Relaxed surfaces of PbCuF6 (P-1)

Miller indices refer to the conventional cell with roughly a = 5.1 Å, b = 5.1 Å, c = 5.5 Å, alpha = 63.6°, beta = 89.7°, gamma = 62.0°. A slab's termination, or an adsorbate's site, needn't be the most stable one. Unless it was free, the lattice is the bulk crystal's, which may come from another functional.

A (111) slab (6 Cu, 36 F and 6 Pb atoms, net moment 6 μB), relaxed in r2SCAN+rVV10:
48
Lattice="5.1547 0 0 -0.5828 11.1309 0 0 0 25.2513" pbc="T T F"
F 0.204 1.372 6.843
F -0.087 6.938 6.843
F 2.957 0.097 8.074
F 2.665 5.663 8.074
F 3.408 3.052 8.221
F 3.116 8.618 8.221
Pb 4.594 1.314 8.666
Pb 4.302 6.879 8.666
Cu 1.887 4.093 8.754
Cu 1.595 9.659 8.754
F 0.277 5.098 9.116
F -0.014 10.663 9.116
F 1.068 2.512 9.335
F 0.776 8.077 9.335
F 3.94 1.447 10.59
F 3.648 7.013 10.59
F 2.746 4.414 10.677
F 2.454 9.979 10.677
F 1.198 0.768 12.045
F 0.335 3.421 11.972
F 0.906 6.333 12.045
F 0.044 8.987 11.972
Cu 4.724 1.816 12.561
Pb 2.001 4.599 12.561
Cu 4.432 7.382 12.561
Pb 1.709 10.164 12.561
F 3.095 2.865 13.077
F 2.804 8.43 13.077
F 3.958 0.211 13.15
F 3.666 5.776 13.15
F 1.256 4.784 14.445
F 0.965 10.349 14.445
F 0.353 2.185 14.532
F 0.062 7.75 14.532
F 3.225 1.121 15.787
F 2.934 6.686 15.787
F 3.725 4.1 16.006
F 3.433 9.665 16.006
Cu 2.115 5.105 16.368
Cu 1.824 10.67 16.368
Pb 4.854 2.318 16.456
Pb 4.563 7.884 16.456
F 0.885 0.58 16.901
F 0.594 6.146 16.901
F 1.336 3.535 17.048
F 1.045 9.1 17.048
F 4.089 2.26 18.279
F 3.798 7.825 18.279

A (111) slab (3 Cu, 18 F and 3 Pb atoms, net moment 3 μB), relaxed in r2SCAN+rVV10:
24
Lattice="5.1547 0 0 -0.2914 5.5654 0 0 0 25.5931" pbc="T T F"
F 0.177 1.396 7.082
F 2.929 0.12 8.313
F 3.378 3.074 8.458
Pb 4.565 1.338 8.905
Cu 1.858 4.116 8.992
F 0.249 5.122 9.355
F 1.039 2.535 9.576
F 3.907 1.47 10.827
F 2.721 4.436 10.915
F 0.309 3.444 12.206
F 1.169 0.789 12.279
Cu 4.697 1.838 12.797
Pb 1.973 4.621 12.797
F 3.069 2.887 13.314
F 3.93 0.233 13.387
F 1.226 4.806 14.678
F 0.331 2.206 14.767
F 3.2 1.142 16.017
F 3.698 4.12 16.238
Cu 2.089 5.126 16.601
Pb 4.828 2.339 16.688
F 0.861 0.603 17.135
F 1.309 3.556 17.28
F 4.062 2.28 18.511

A (111) slab with CuF4Pb beyond the crystal's formula (6 Cu, 34 F and 6 Pb atoms, net moment 4.6 μB), relaxed in r2SCAN+rVV10:
46
Lattice="5.1547 0 0 -0.5828 11.1309 0 0 0 25.5931" pbc="T T F"
F 0.456 0.973 7.189
F 2.857 5.198 8.074
F 3.637 2.685 8.421
F 2.572 10.925 8.489
F 3.21 8.296 8.629
Cu 2.089 3.704 8.851
Pb 4.813 0.998 9.007
F 0.545 4.681 9.159
Cu 1.757 9.347 9.152
Pb 4.217 6.414 9.424
F 0.827 7.778 9.425
F 1.326 2.181 9.632
F 0.167 10.385 9.555
F 2.948 4.558 10.797
F 4.066 1.341 10.886
F 2.512 9.909 11.095
F 3.316 7.234 11.304
F 0.694 6.11 11.845
F 0.398 3.347 12.088
F 0.103 8.994 12.117
F 1.181 0.732 12.425
Pb 1.983 4.664 12.647
Cu 4.697 1.838 12.797
Cu 4.405 7.404 12.797
Pb 1.672 10.144 12.946
F 3.057 2.945 13.168
F 3.84 0.33 13.505
F 3.552 5.814 13.476
F 2.962 8.698 13.748
F 0.34 7.574 14.289
F 1.144 4.898 14.498
F 0.172 2.336 14.707
F 0.707 10.249 14.796
F 2.913 1.495 15.961
F 3.489 4.422 16.038
F 2.828 7.029 16.169
Pb 4.593 8.393 16.169
Cu 1.899 5.46 16.441
F 3.11 10.126 16.434
Pb 4.58 2.678 16.587
Cu 1.566 11.103 16.742
F 0.446 6.511 16.965
F 1.084 3.882 17.104
F 0.602 0.991 17.172
F 0.798 9.609 17.519
F 3.782 2.703 18.405
